Relaxed crystal structures

Mg2RhGe (P63/mmc), relaxed in r2SCAN:
{"group": "P6_3/mmc", "cell": {"a": 4.268, "c": 8.779}, "sites": [["Mg", "4f", "1/3", "2/3", 0.5838], ["Rh", "2c", "1/3", "2/3", 0.25], ["Ge", "2b", 0, 0, 0.25]]}

Nd2Zn6Ge3 (P-62m), relaxed in r2SCAN:
{"group": "P-62m", "cell": {"a": 7.597, "c": 4.081}, "sites": [["Nd", "2c", "1/3", "2/3", 0], ["Zn", "3f", 0.1884, 0, 0], ["Zn", "3g", 0.7108, 0, 0.5], ["Ge", "3g", 0.3802, 0, 0.5]]}

ScPdGe (P-62m), relaxed in r2SCAN:
{"group": "P-62m", "cell": {"a": 6.71, "c": 3.945}, "sites": [["Sc", "3f", 0.4231, 0, 0], ["Pd", "3g", 0.7515, 0, 0.5], ["Ge", "1a", 0, 0, 0], ["Ge", "2d", "1/3", "2/3", 0.5]]}

MgNiGe (Pnma), relaxed in r2SCAN:
{"group": "Pnma", "cell": {"a": 6.45, "b": 4.044, "c": 6.878}, "sites": [["Mg", "4c", 0.0036, 0.25, 0.1886], ["Ni", "4c", 0.3464, 0.25, 0.9444], ["Ge", "4c", 0.2094, 0.25, 0.6175]]}

TiPdGe (P-62m), relaxed in r2SCAN:
{"group": "P-62m", "cell": {"a": 6.595, "c": 3.714}, "sites": [["Ti", "3f", 0.4118, 0, 0], ["Pd", "3g", 0.7404, 0, 0.5], ["Ge", "1a", 0, 0, 0], ["Ge", "2d", "1/3", "2/3", 0.5]]}

Tb2Co3Ge5 (Ibam), relaxed in r2SCAN:
{"group": "Ibam", "cell": {"a": 9.606, "b": 11.617, "c": 5.775}, "sites": [["Tb", "8j", 0.2346, 0.3641, 0], ["Co", "4a", 0, 0, 0.25], ["Co", "8j", 0.1058, 0.6391, 0], ["Ge", "4b", 0.5, 0, 0.25], ["Ge", "8g", 0, 0.2284, 0.25], ["Ge", "8j", 0.1629, 0.095, 0]]}

Tb2Co3Ge5 (Ibam), no spin, relaxed in r2SCAN:
{"group": "Ibam", "cell": {"a": 9.667, "b": 11.564, "c": 5.731}, "sites": [["Tb", "8j", 0.232, 0.3635, 0], ["Co", "4a", 0, 0, 0.25], ["Co", "8j", 0.1063, 0.6398, 0], ["Ge", "4b", 0.5, 0, 0.25], ["Ge", "8g", 0, 0.2262, 0.25], ["Ge", "8j", 0.1641, 0.0948, 0]]}

Tb2Co3Ge5 (Ibam), relaxed in PBEsol:
{"group": "Ibam", "cell": {"a": 9.582, "b": 11.531, "c": 5.698}, "sites": [["Tb", "8j", 0.2324, 0.3621, 0], ["Co", "4a", 0, 0, 0.25], ["Co", "8j", 0.1042, 0.6402, 0], ["Ge", "4b", 0.5, 0, 0.25], ["Ge", "8g", 0, 0.2241, 0.25], ["Ge", "8j", 0.1657, 0.093, 0]]}

Sc4Os7Ge6 (Im-3m), relaxed in r2SCAN:
{"group": "Im-3m", "cell": {"a": 8.132}, "sites": [["Sc", "8c", 0.25, 0.25, 0.25], ["Os", "2a", 0, 0, 0], ["Os", "12d", 0.25, 0, 0.5], ["Ge", "12e", 0.3063, 0, 0]]}

NbIrGe (Pnma), relaxed in r2SCAN:
{"group": "Pnma", "cell": {"a": 6.491, "b": 3.887, "c": 7.41}, "sites": [["Nb", "4c", 0.0255, 0.25, 0.1776], ["Ir", "4c", 0.1434, 0.25, 0.5623], ["Ge", "4c", 0.2608, 0.25, 0.8767]]}
